Relaxed crystal structures

PdPtGe (I-4m2), relaxed in r2SCAN:
{"group": "I-4m2", "cell": {"a": 3.998, "c": 6.199}, "sites": [["Pt", "2c", 0, 0.5, 0.25], ["Pd", "2d", 0, 0.5, 0.75], ["Ge", "2a", 0, 0, 0]]}

YPt4Ge3 (P4/mmm), relaxed in PBEsol:
{"group": "P4/mmm", "cell": {"a": 4.258, "c": 7.73}, "sites": [["Y", "1a", 0, 0, 0], ["Pt", "4i", 0, 0.5, 0.3146], ["Ge", "2h", 0.5, 0.5, 0.1566], ["Ge", "1b", 0, 0, 0.5]]}

IrPt5Ge3 (I-4m2), relaxed in r2SCAN:
{"group": "I-4m2", "cell": {"a": 4.105, "c": 17.421}, "sites": [["Ir", "2c", 0, 0.5, 0.25], ["Pt", "2d", 0, 0.5, 0.75], ["Pt", "4f", 0, 0.5, 0.0841], ["Pt", "4f", 0, 0.5, 0.583], ["Ge", "2a", 0, 0, 0], ["Ge", "4e", 0, 0, 0.3301]]}

Pt5CuGe3 (I-4m2), relaxed in r2SCAN:
{"group": "I-4m2", "cell": {"a": 3.933, "c": 19.088}, "sites": [["Cu", "2c", 0, 0.5, 0.25], ["Pt", "2d", 0, 0.5, 0.75], ["Pt", "4f", 0, 0.5, 0.0854], ["Pt", "4f", 0, 0.5, 0.5835], ["Ge", "2a", 0, 0, 0], ["Ge", "4e", 0, 0, 0.3328]]}
